Relaxed structures from a DFT study of a Ge vacancy near the interface of SiO2 on relaxed Si0.75Ge0.25(001)

They can include metastable forms and reference structures, such as a clean host or a free molecule. Learned potentials proposed many of the starting structures, and made any amorphous part.

A periodic cell (Ge47H8O144Si224, charge -1, net moment 1 μB), relaxed in HSE06:
423
Lattice="10.9898 10.9898 0 -10.9898 10.9898 0 0.0872 0.6446 30.3031" pbc="T T T"
H -8.288 8.331 0.086
H 2.721 8.323 0.072
O -0.387 5.266 0.161
O -0.404 16.265 0.163
O -0.066 11.326 0.349
O -0.091 0.337 0.358
O -5.684 9.09 0.439
O -7.468 10.91 0.429
O 3.518 10.912 0.433
O 5.298 9.093 0.456
Ge 1.715 7.297 0.584
Ge -4.387 12.178 0.568
Ge 6.602 12.167 0.575
Ge 1.699 18.288 0.589
Si 4.686 4.699 0.74
Si 0.953 1.502 0.838
Si -4.414 6.237 0.784
Si -1.12 10.168 0.83
Si 9.85 10.163 0.839
Si 4.685 15.673 0.751
Si -4.42 17.235 0.775
Si -1.486 4.353 0.926
Si 0.965 12.495 0.85
Si -1.498 15.345 0.93
Si -5.222 8.216 1.757
Si 5.763 8.21 1.767
Si -8.259 11.369 1.825
Si 2.737 11.358 1.841
Si 2.869 5.68 1.927
Si 2.864 16.668 1.92
Si 0.109 8.472 1.975
Si -5.409 13.879 1.964
Si 5.574 13.852 1.981
Si 0.084 19.459 1.979
Si -2.786 11.186 2.078
Si 8.187 11.173 2.097
Si -0.152 2.952 2.199
Si -0.156 13.944 2.197
Si -2.775 5.634 2.309
Si -2.792 16.626 2.308
Si -6.796 7.102 3.248
Si 1.446 4.313 3.301
Si 4.2 7.088 3.27
Si 6.939 9.631 3.321
Si -4.047 9.66 3.3
Si -9.463 9.811 3.258
Si 1.547 9.798 3.281
Si 4.142 12.538 3.331
Si -6.86 12.591 3.292
Si 1.447 15.297 3.293
Si -1.303 7.13 3.369
Si -1.327 18.114 3.377
Si -1.465 12.541 3.5
Si 9.519 12.538 3.493
Si -4.078 15.125 3.503
Si 6.911 15.12 3.486
Ge -5.476 11.121 4.633
Si 2.8 2.959 4.702
Ge -5.496 5.644 4.687
Ge 5.495 5.636 4.723
Ge 0.06 5.672 4.715
Si 2.861 8.426 4.704
Si -8.135 8.457 4.663
Ge 5.488 11.009 4.701
Ge -10.937 11.119 4.681
Ge 0.068 11.123 4.682
Si 2.8 13.931 4.688
Ge 0.057 16.665 4.696
Si -2.658 8.443 4.753
Si 8.308 8.418 4.79
Si -2.741 2.88 4.899
Si -2.711 13.892 4.912
Ge 1.418 1.571 6.085
Si -1.344 4.3 6.126
Si 4.125 4.288 6.148
Ge -4.061 7.038 6.093
Ge 1.473 7.07 6.128
Si -6.834 9.798 6.084
Si -1.31 9.787 6.128
Ge 1.456 12.534 6.097
Si 4.128 15.276 6.107
Ge 1.464 18.081 6.077
Si -1.315 20.763 6.132
Si 4.18 9.633 6.227
Ge 6.859 12.44 6.162
Ge -4.126 12.51 6.189
Si -1.295 15.289 6.151
Ge -4.056 17.985 6.163
Si -5.46 8.45 7.446
Si -0.019 2.904 7.46
Si -2.699 5.658 7.49
Si 0.04 8.426 7.496
Si -2.667 11.148 7.499
Si 2.827 11.11 7.482
Si 8.275 11.078 7.511
Si -8.169 11.18 7.462
Si 0.075 13.916 7.479
Si 5.49 13.898 7.478
Si -2.655 16.624 7.531
Si 2.802 16.661 7.47
Si 0.064 19.427 7.489
Si 2.786 5.626 7.551
Si -5.448 14 7.554
Si 5.499 8.189 7.693
Si 1.347 4.253 8.786
Si -6.832 7.079 8.793
Si -1.368 7.069 8.828
Si 1.466 9.743 8.838
Si -9.53 9.803 8.819
Si -4.071 9.794 8.807
Si 4.143 12.531 8.837
Si 9.617 12.522 8.815
Si -6.854 12.606 8.819
Si -1.309 12.561 8.82
Si 6.917 15.248 8.809
Si 1.45 15.276 8.818
Si -1.322 18.067 8.829
Si 6.922 9.688 8.852
Si -4.072 15.396 8.95
Si 4.14 6.677 9.209
Si 2.798 3.029 10.15
Ge -0.009 5.647 10.184
Si -8.163 8.443 10.187
Si 2.806 8.361 10.234
Si -2.729 8.452 10.176
Ge 5.539 11.125 10.191
Ge -10.931 11.183 10.193
Ge -5.446 11.213 10.175
Ge 0.074 11.156 10.198
Si 2.814 13.93 10.187
Si 8.293 13.906 10.185
Si -2.649 13.961 10.16
Ge 0.038 16.636 10.182
Ge 5.517 16.655 10.16
Si -2.707 19.371 10.226
Si 4.131 4.701 11.186
Ge -4.19 17.806 11.318
Si -1.392 9.824 11.534
Si -1.346 20.766 11.538
Si -1.375 4.273 11.587
Ge -4.094 7.076 11.582
Ge 1.344 7.071 11.612
Si 4.176 9.738 11.582
Si -6.811 9.819 11.555
Ge -9.529 12.643 11.592
Ge 1.466 12.582 11.621
Ge 6.938 12.551 11.61
Ge -4.056 12.664 11.578
Si -1.324 15.27 11.601
Si 4.154 15.285 11.569
Ge 1.453 18.027 11.575
Si -5.479 14.266 12.708
Si -2.729 5.657 12.93
Si 2.774 5.655 12.901
Si 5.558 8.322 12.862
Si -0.09 8.444 12.901
Si -8.116 11.232 12.907
Si -2.678 11.216 12.93
Si 2.873 11.155 12.937
Si 5.547 13.991 12.947
Si -2.701 16.706 12.862
Si 0.012 19.415 12.875
Si 0.03 2.987 12.986
Si -5.495 8.455 12.961
Si 8.339 11.136 12.952
Si 0.064 13.971 12.998
Si 2.803 16.61 12.976
Si 1.361 9.795 14.123
Si -6.731 12.768 14.118
Si 1.408 20.81 14.11
Si 4.071 7.077 14.244
Si 6.97 9.686 14.217
Si -4.017 9.787 14.238
Si -1.317 17.995 14.237
Si -1.38 7.008 14.275
Si -1.334 12.612 14.305
Si 4.257 12.577 14.281
Si 9.653 12.585 14.3
Si 6.867 15.389 14.344
Si -4.112 15.459 14.264
Si 4.081 18.068 14.296
Si 1.442 4.308 14.364
Si 1.46 15.271 14.415
Si 2.631 8.429 15.531
Ge -5.305 11.314 15.499
Si -2.681 8.414 15.632
Ge 5.692 11.137 15.604
Ge 0.076 11.164 15.61
Si 8.283 14.001 15.611
Si -2.721 14.055 15.566
Si -2.634 19.367 15.614
Si 2.66 19.458 15.552
Ge 0.092 22.15 15.595
Ge 5.463 5.848 15.729
Si 2.842 13.823 15.723
Si -8.15 13.874 15.669
Ge 0.047 5.746 15.767
Ge 0.076 16.745 15.771
Ge 5.464 16.816 15.771
Ge -7.198 10.249 16.586
Ge 3.746 10.154 16.666
Si -0.88 9.363 16.816
Si 2.02 11.826 16.812
Si -8.956 11.866 16.765
Si -0.863 20.352 16.811
Si 0.859 7.713 16.939
Si 0.883 18.717 16.949
Si -3.876 12.619 16.952
Si 7.104 12.553 16.973
Si -6.782 15.26 17.024
Ge -1.234 4.141 17.141
Si -4.108 7.263 17.119
Si 6.892 7.26 17.096
Ge -1.248 15.163 17.117
Si 4.204 15.235 17.057
H -0.225 3.082 17.602
H -0.262 14.079 17.572
O -2.668 11.975 17.893
O 8.331 11.974 17.93
H -6.917 9.893 18.037
O -3.435 6.139 18.075
O 6.32 8.405 18.145
H 3.933 9.752 18.12
O -3.472 17.121 18.083
O 3.284 5.071 18.166
O -4.692 8.386 18.177
Si 5.462 13.617 18.229
Si -5.523 13.652 18.211
O 3.276 16.051 18.183
O -1.278 9.794 18.365
O -9.126 11.704 18.43
O -1.257 20.783 18.361
O 1.841 11.683 18.478
O 1.082 7.601 18.593
O -6.643 12.524 18.625
O 4.327 12.504 18.644
O 1.092 18.595 18.605
Si -2.258 5.411 18.899
Si -2.27 16.412 18.889
Si -2.176 10.953 19.041
Si 8.834 10.938 19.057
O 0.878 5.115 19.287
O 0.864 16.108 19.294
O 2.241 2.967 19.385
Si 2.371 4.541 19.392
O -1.237 6.561 19.444
Si -8.077 12.51 19.364
Si 2.895 12.508 19.389
O 2.225 13.955 19.393
Si 2.354 15.529 19.406
O -1.247 17.568 19.42
Si 0.363 6.604 19.644
Si -4.544 9.063 19.636
Si 6.458 9.05 19.62
O 6.072 14.126 19.643
O -4.934 14.168 19.63
Si 0.351 17.601 19.643
O -3.526 10.309 19.656
O 7.491 10.282 19.675
O 5.008 9.58 20.146
O -2.937 4.725 20.211
O -5.999 9.581 20.155
O -1.295 11.697 20.199
O 9.71 11.683 20.214
O -2.928 15.722 20.21
O 6.97 7.966 20.725
Si -4.377 15.203 20.711
Si 6.61 15.183 20.714
O 2.972 4.931 20.83
O -4.013 8.001 20.753
O 2.953 15.923 20.843
O 3.793 7.388 20.882
O -7.821 12.038 20.877
O 3.158 12.06 20.908
O -5.454 16.396 20.863
O 5.524 16.37 20.851
O 3.8 18.371 20.901
O 0.753 6.912 21.177
O 0.723 17.906 21.183
Si 4.106 5.896 21.407
Si -6.797 8.87 21.378
Si 4.203 8.871 21.366
Si 4.105 16.873 21.414
Si -0.712 11.329 21.669
Si 10.296 11.33 21.684
O -8.114 9.669 21.834
O 2.892 9.675 21.831
O -1.021 9.766 21.885
O -10.098 11.529 21.91
O 0.878 11.494 21.908
O -0.963 20.75 21.91
Si -8.522 11.225 22.074
Si 2.459 11.22 22.087
O -4.219 14.418 22.105
O 6.772 14.413 22.116
Si 6.741 8.034 22.33
Si -4.259 8.048 22.356
O -5.723 8.716 22.602
O 5.277 8.697 22.587
Si 0.437 6.66 22.736
Si 0.431 17.645 22.744
O -1.484 12.18 22.798
O 9.509 12.168 22.812
O -4.15 6.559 22.943
O -4.119 17.546 22.941
O 4.023 5.851 23.015
O 4.032 16.821 23.023
O -0.062 5.176 23.145
O -0.864 7.518 23.105
O -3.157 8.935 23.111
O 7.842 8.943 23.053
O -0.07 16.16 23.15
O -0.854 18.51 23.149
Si -1.552 8.948 23.157
Si -1.548 19.94 23.162
O -7.978 11.621 23.542
O 1.748 7.005 23.628
O 2.996 11.616 23.559
Si -4.612 14.076 23.627
Si 6.376 14.067 23.637
O 1.756 17.978 23.621
O -5.945 13.193 23.737
O 5.031 13.2 23.743
Si 3.09 6.333 24.246
Si -1.886 12.847 24.209
Si 9.099 12.849 24.214
Si 3.092 17.308 24.248
O 7.528 13.141 24.253
O -3.451 13.169 24.251
O -1.075 3.215 24.384
Si -0.954 4.802 24.448
Si -3.953 5.878 24.396
O -1.045 14.186 24.402
O -4.775 15.472 24.437
O 6.232 15.464 24.45
Si -3.948 16.865 24.395
O -2.392 5.529 24.541
Si -0.949 15.777 24.459
O -1.137 9.545 24.562
Si -7.032 12.386 24.61
Si 3.951 12.383 24.619
O -2.395 16.487 24.554
O -1.206 20.547 24.581
O 2.765 5.05 25.154
O 3.889 7.401 25.157
O 2.765 16.028 25.157
O 3.886 18.379 25.161
O -7.929 13.463 25.399
O 3.054 13.453 25.418
O -4.515 6.928 25.502
O -1.6 11.911 25.482
O 9.416 11.938 25.5
O -4.51 17.92 25.496
O -6.352 11.425 25.737
O 4.646 11.426 25.739
O -0.18 5.206 25.799
Si -0.934 10.493 25.81
O -0.175 16.188 25.808
Si -0.95 21.489 25.821
O 0.66 10.637 26.012
O 0.651 21.588 26.008
Si 3.157 3.875 26.175
Si -5.87 7.514 26.208
Si 5.126 7.518 26.202
Si 3.158 14.86 26.185
O -5.774 9.058 26.681
O 5.227 9.061 26.68
O -6.395 15.078 26.875
O 4.6 15.075 26.878
Si -6.508 10.46 27.046
Si 4.489 10.46 27.048
O -1.595 9.849 27.14
O -1.614 20.861 27.155
O -8.091 10.24 27.293
O 2.907 10.24 27.289
O 2.152 3.855 27.412
Si -0.427 5.117 27.384
Si -9.571 10.83 27.409
Si 1.431 10.839 27.415
O 2.16 14.852 27.427
Si -0.424 16.101 27.393
O 4.874 6.613 27.517
O 4.873 17.599 27.525
O -9.655 12.394 27.732
O -1.918 5.633 27.752
O 1.358 12.397 27.766
O -1.918 16.613 27.755
O -0.284 3.588 27.941
O -0.274 14.575 27.959
Si -5.857 16.082 28.02
Si 5.138 16.077 28.024
O 0.665 6.112 28.065
O 0.662 17.102 28.072
Si 1.164 2.911 28.241
O -4.295 15.7 28.156
O 6.701 15.696 28.155
Si 1.178 13.907 28.262
O 0.626 10.002 28.537
O -5.943 11.068 28.457
O 5.048 11.063 28.463
O 0.614 21.002 28.545
Si -0.931 9.526 28.577
Si -0.944 20.524 28.584
Si -3.045 5.417 28.886
Si -3.048 16.407 28.886
O -0.9 18.967 28.943
O -0.892 7.973 28.953
Si 0.305 6.961 29.401
Si 0.292 17.956 29.402
O -6.562 15.931 29.467
O 4.438 15.92 29.474
O -3.614 6.79 29.57
H -3.592 13.362 29.636
O -3.612 17.785 29.564
O -1.735 10.298 29.738
O 9.236 10.295 29.747
H 7.409 13.358 29.654
O 1.529 2.954 29.804
O 1.549 13.958 29.825
O -2.428 4.461 30.055
Si -5.919 11.191 30.103
Si 5.067 11.188 30.109
O -2.439 15.451 30.059

A periodic cell (Ge47H8O144Si224, charge -2), relaxed in HSE06:
423
Lattice="10.9898 10.9898 0 -10.9898 10.9898 0 0.0872 0.6446 30.3031" pbc="T T T"
O -0.38 5.258 0.143
H -8.257 8.308 0.06
H 2.727 8.317 0.065
O -0.383 16.246 0.146
O -0.073 0.344 0.345
O -5.668 9.087 0.444
O 5.316 9.083 0.438
O -7.458 10.904 0.416
O 3.531 10.901 0.442
O -0.051 11.309 0.353
Ge 1.728 7.291 0.588
Ge -4.367 12.17 0.57
Ge 6.611 12.171 0.568
Ge 1.724 18.28 0.582
Si -6.288 15.686 0.743
Si 0.969 1.506 0.844
Si -4.387 6.239 0.796
Si -1.103 10.155 0.849
Si 9.87 10.169 0.829
Si 4.71 15.676 0.757
Si -4.404 17.233 0.776
Si -1.474 4.351 0.926
Si 0.982 12.476 0.856
Si -1.48 15.338 0.925
Si -5.205 8.211 1.762
Si 5.776 8.21 1.762
Si -8.241 11.365 1.819
Si 2.886 5.678 1.93
Si 2.754 11.345 1.855
Si 2.884 16.662 1.924
Si 0.133 8.464 1.995
Si -5.389 13.875 1.962
Si 5.59 13.853 1.984
Si 0.109 19.461 1.961
Si -2.77 11.177 2.087
Si 8.204 11.181 2.082
Si -0.141 2.956 2.2
Si -0.138 13.935 2.192
Si -2.738 5.64 2.322
Si -2.77 16.623 2.301
Si 1.46 4.312 3.301
Si -6.784 7.102 3.253
Si 4.221 7.086 3.271
Si -4.02 9.638 3.304
Si 6.953 9.643 3.303
Si -9.448 9.812 3.252
Si 1.576 9.78 3.306
Si 4.158 12.54 3.334
Si -6.84 12.58 3.283
Si 1.461 15.289 3.296
Si -1.249 7.117 3.41
Si -1.3 18.118 3.355
Si -1.46 1.552 3.49
Si -1.442 12.531 3.502
Si -4.059 15.123 3.499
Si 6.933 15.126 3.485
Ge -5.466 11.089 4.613
Si 2.812 2.951 4.682
Ge -5.48 5.643 4.691
Ge 5.515 5.633 4.723
Si 2.901 8.414 4.734
Si -8.134 8.451 4.665
Ge 5.507 11.017 4.698
Ge -10.922 11.123 4.675
Ge 0.088 11.111 4.691
Si 2.808 13.92 4.699
Ge 0.061 16.657 4.687
Ge 0.144 5.68 4.775
Si -2.625 8.434 4.77
Si 8.336 8.429 4.753
Si -2.713 2.897 4.9
Si -2.7 13.876 4.905
Ge 1.433 1.574 6.079
Si -1.306 4.305 6.137
Si 4.133 4.265 6.128
Ge -4.041 7.032 6.101
Si -6.829 9.788 6.082
Ge 1.469 12.517 6.119
Si -1.295 15.285 6.143
Si 4.133 15.279 6.109
Ge -4.028 18.021 6.121
Ge 1.453 18.079 6.077
Si -1.31 20.775 6.117
Ge 1.615 7.022 6.236
Si 4.234 9.632 6.236
Si -1.257 9.758 6.152
Ge -4.104 12.451 6.153
Ge 6.875 12.463 6.15
Si -5.454 8.441 7.446
Si 0.039 2.933 7.474
Si -2.671 5.658 7.498
Si 0.116 8.402 7.521
Si -2.645 11.122 7.493
Si 2.85 11.085 7.493
Si 8.31 11.128 7.494
Si -8.175 11.163 7.46
Si -5.451 13.923 7.47
Si 0.064 13.906 7.476
Si 5.497 13.905 7.48
Si -2.693 16.606 7.492
Si 2.793 16.66 7.468
Si 0.035 19.417 7.487
Si 3.023 5.617 7.709
Si 5.552 8.191 7.693
Si -1.339 1.564 8.809
Si 1.433 4.267 8.8
Si -6.838 7.076 8.791
Si -1.328 7.06 8.835
Si 6.94 9.746 8.798
Si -9.551 9.791 8.811
Si -4.061 9.78 8.806
Si 4.144 12.537 8.837
Si -6.857 12.588 8.809
Si -1.352 12.583 8.824
Si 1.429 15.279 8.812
Si 6.929 15.253 8.808
Si -4.282 15.473 8.828
Si -1.378 18.058 8.815
Si 1.56 9.675 8.889
Si 4.712 6.419 9.47
Si -2.782 14.03 10.09
Si -2.681 2.927 10.186
Ge 0.042 5.643 10.188
Si 3.007 8.227 10.215
Si -8.182 8.435 10.181
Si -2.712 8.44 10.17
Ge 0.083 11.142 10.171
Ge 5.543 11.134 10.188
Ge -5.454 11.194 10.166
Si 2.798 13.936 10.178
Si -8.193 13.965 10.19
Ge -0.004 16.641 10.164
Ge 5.517 16.655 10.156
Si -2.736 19.422 10.199
Ge 0.045 22.164 10.194
Si 4.114 4.595 11.286
Ge 6.61 7.051 11.301
Si -6.826 9.805 11.549
Si -1.379 9.817 11.527
Si -1.429 15.297 11.546
Si -1.372 20.777 11.532
Si -1.351 4.28 11.583
Ge -4.089 7.073 11.576
Ge 1.418 7.067 11.597
Si 4.137 9.785 11.587
Ge -9.544 12.605 11.605
Ge 1.417 12.612 11.607
Ge 6.934 12.569 11.602
Ge -4.078 12.663 11.562
Si 4.139 15.292 11.559
Ge 1.417 18.024 11.561
Si -5.525 14.188 12.761
Si -2.87 16.724 12.761
Si 2.761 5.614 12.943
Si -2.72 5.657 12.924
Si -0.058 8.432 12.872
Si 5.496 8.441 12.944
Si -8.14 11.194 12.923
Si -2.691 11.211 12.905
Si 2.834 11.202 12.929
Si 5.536 14.006 12.941
Si -0.033 19.406 12.863
Si 0.032 2.982 12.995
Si -5.505 8.444 12.951
Si 8.324 11.154 12.955
Si -0.016 14.001 12.955
Si 2.774 16.611 12.96
Si 1.351 9.807 14.115
Si 1.372 20.781 14.114
Si -4.033 9.785 14.226
Si -6.758 12.711 14.164
Si -1.436 17.997 14.164
Si -1.368 7.015 14.259
Si 4.04 7.083 14.259
Si 6.95 9.747 14.26
Si -1.365 12.615 14.285
Si 4.227 12.609 14.279
Si 9.643 12.593 14.302
Si -4.167 15.448 14.257
Si 6.862 15.4 14.337
Si 4.06 18.062 14.282
Si 1.425 4.301 14.401
Si 1.401 15.283 14.379
Si 2.609 8.441 15.54
Ge -5.327 11.271 15.533
Si 2.632 19.434 15.55
Si -2.687 8.413 15.611
Ge 0.052 11.173 15.593
Ge 5.661 11.187 15.626
Si 8.271 14.011 15.611
Si -2.756 14.053 15.551
Si -2.67 19.378 15.613
Ge 0.075 22.148 15.595
Ge 5.435 5.851 15.737
Si 2.793 13.849 15.71
Si -8.173 13.854 15.695
Ge -0.012 16.757 15.706
Ge 0.031 5.751 15.777
Ge 5.447 16.82 15.763
Ge -7.23 10.213 16.611
Ge 3.72 10.173 16.669
Si -0.9 9.373 16.805
Si -8.976 11.848 16.784
Si 1.989 11.842 16.802
Si -0.888 20.352 16.8
Si 0.836 7.724 16.944
Si 0.838 18.703 16.918
Si -3.9 12.614 16.952
Si 7.088 12.583 16.985
Si 4.168 15.245 17.046
Si -6.803 15.257 17.033
Ge -1.254 4.153 17.142
Si -4.12 7.273 17.104
Si 6.866 7.263 17.098
Ge -1.28 15.164 17.092
H -0.272 14.098 17.541
H -0.245 3.097 17.611
O -2.684 12.001 17.908
O 8.309 11.987 17.94
O -3.453 6.155 18.075
H -6.979 9.845 18.065
H 3.903 9.779 18.127
O -3.491 17.129 18.088
O 3.264 5.07 18.178
O -4.699 8.402 18.163
O 6.301 8.407 18.155
Si -5.547 13.647 18.214
Si 5.432 13.634 18.222
O 3.256 16.059 18.191
O -1.3 9.806 18.355
O -1.284 20.782 18.354
O -9.152 11.694 18.452
O 1.812 11.701 18.472
O 1.056 7.61 18.601
O -6.669 12.519 18.624
O 4.31 12.503 18.628
O 1.056 18.563 18.573
Si -2.279 5.418 18.894
Si -2.29 16.402 18.877
Si -2.19 10.963 19.04
Si 8.818 10.942 19.054
O 0.861 5.121 19.305
O 0.842 16.089 19.304
O 2.219 2.968 19.398
Si 2.352 4.542 19.403
Si -8.099 12.51 19.37
Si 2.884 12.503 19.382
O 2.228 13.955 19.419
Si 2.341 15.529 19.413
O -1.27 17.55 19.429
O -1.26 6.561 19.457
Si -4.553 9.068 19.626
Si 6.447 9.055 19.626
O -4.962 14.144 19.644
O 6.008 14.148 19.65
Si 0.329 17.585 19.634
Si 0.341 6.611 19.65
O -3.538 10.315 19.66
O 7.477 10.289 19.682
O -2.965 4.723 20.199
O -6.005 9.585 20.155
O 4.997 9.581 20.16
O -1.305 11.691 20.206
O 9.705 11.683 20.209
O -2.945 15.7 20.194
O -4.023 7.997 20.737
O 6.966 7.974 20.734
Si -4.39 15.188 20.708
Si 6.584 15.193 20.71
O 2.958 4.931 20.841
O 3.79 7.384 20.895
O -7.831 12.047 20.886
O 3.158 12.036 20.895
O 2.936 15.935 20.851
O -5.462 16.385 20.864
O 5.511 16.39 20.861
O 3.779 18.38 20.899
O 0.731 6.924 21.185
O 0.717 17.906 21.169
Si 4.101 5.889 21.412
Si -6.802 8.874 21.377
Si 4.197 8.867 21.378
Si 4.087 16.885 21.417
Si -0.713 11.323 21.671
Si 10.288 11.328 21.679
O -8.114 9.676 21.843
O 2.884 9.666 21.85
O -1.004 9.756 21.895
O -10.107 11.524 21.918
O 0.876 11.499 21.905
O -0.979 20.749 21.9
Si -8.529 11.229 22.081
Si 2.455 11.216 22.085
O -4.216 14.414 22.108
O 6.761 14.417 22.108
Si -4.26 8.042 22.34
Si 6.739 8.036 22.338
O -5.724 8.706 22.597
O 5.274 8.697 22.599
Si 0.431 6.661 22.744
Si 0.428 17.646 22.732
O -1.487 12.163 22.807
O 9.499 12.168 22.806
O -4.138 6.555 22.934
O -4.121 17.545 22.941
O 4.027 5.842 23.021
O 4.023 16.834 23.026
O -0.071 5.175 23.144
O -0.858 7.522 23.144
O -3.16 8.934 23.088
O 7.839 8.943 23.071
O -0.065 16.161 23.146
O -0.864 18.504 23.129
Si -1.557 8.95 23.165
Si -1.549 19.938 23.158
O -7.984 11.627 23.549
O 1.751 6.996 23.628
O 2.99 11.626 23.555
Si -4.61 14.073 23.629
Si 6.371 14.07 23.629
O 1.747 17.987 23.617
O -5.953 13.205 23.737
O 5.036 13.19 23.735
Si 3.092 6.328 24.25
Si -1.892 12.844 24.211
Si 9.097 12.847 24.211
O 7.53 13.158 24.25
O -3.46 13.149 24.251
Si 3.084 17.32 24.251
O -1.062 3.204 24.389
Si -3.956 5.875 24.388
O -1.065 14.193 24.378
O -4.757 15.469 24.442
O 6.216 15.467 24.439
Si -3.942 16.867 24.395
Si -0.955 4.794 24.451
O -2.4 5.508 24.544
Si -0.947 15.78 24.454
O -1.185 9.561 24.576
Si -7.032 12.39 24.614
Si 3.95 12.387 24.615
O -2.385 16.506 24.557
O -1.172 20.54 24.571
O 2.767 5.046 25.158
O 3.89 7.398 25.159
O 2.761 16.041 25.166
O 3.879 18.392 25.162
O -7.928 13.462 25.411
O 3.065 13.469 25.41
O -4.52 6.929 25.489
O -1.586 11.931 25.498
O 9.399 11.923 25.491
O -4.508 17.923 25.493
O -6.339 11.431 25.733
O 4.64 11.427 25.736
O -0.18 5.204 25.798
Si -0.943 10.501 25.822
O -0.167 16.17 25.805
Si -0.94 21.486 25.815
O 0.656 10.617 26.007
O 0.659 21.614 26.004
Si 3.164 3.876 26.183
Si -5.869 7.519 26.203
Si 5.128 7.519 26.203
Si 3.165 14.87 26.188
O -5.763 9.064 26.671
O 5.23 9.063 26.675
O -6.383 15.082 26.871
O 4.608 15.088 26.876
Si -6.495 10.465 27.044
Si 4.489 10.461 27.046
O -1.596 20.845 27.145
O -1.6 9.867 27.157
O -8.08 10.248 27.281
O 2.906 10.231 27.279
O 2.166 3.861 27.422
Si -0.417 5.119 27.386
Si -9.559 10.839 27.407
Si 1.431 10.833 27.407
O 2.172 14.848 27.432
Si -0.413 16.096 27.392
O 4.883 6.614 27.518
O 4.879 17.608 27.522
O -9.639 12.399 27.745
O 1.361 12.395 27.738
O -1.907 5.632 27.755
O -1.906 16.609 27.75
O -0.271 3.589 27.942
O -0.26 14.573 27.965
Si -5.844 16.082 28.021
Si 5.149 16.088 28.026
O 0.679 6.114 28.056
O -4.281 15.7 28.148
O 6.712 15.71 28.148
O 0.675 17.104 28.058
Si 1.177 2.917 28.252
Si 1.19 13.897 28.263
O 0.63 10.008 28.538
O -5.928 11.063 28.455
O 5.045 11.066 28.459
O 0.63 20.997 28.533
Si -0.925 9.527 28.587
Si -0.927 20.517 28.579
Si -3.033 5.421 28.89
O -0.878 7.97 28.939
Si -3.035 16.405 28.885
O -0.882 18.962 28.946
Si 0.319 6.961 29.398
Si 0.313 17.949 29.398
O -6.547 15.929 29.467
O 4.456 15.932 29.477
O -3.597 6.795 29.574
H -3.569 13.344 29.636
H 7.399 13.365 29.636
O -3.6 17.782 29.56
O 9.255 10.3 29.734
O 1.545 2.966 29.812
O -1.724 10.282 29.758
O 1.569 13.927 29.821
O -2.426 4.461 30.059
Si -5.903 11.186 30.104
Si 5.077 11.184 30.109
O -2.425 15.446 30.053
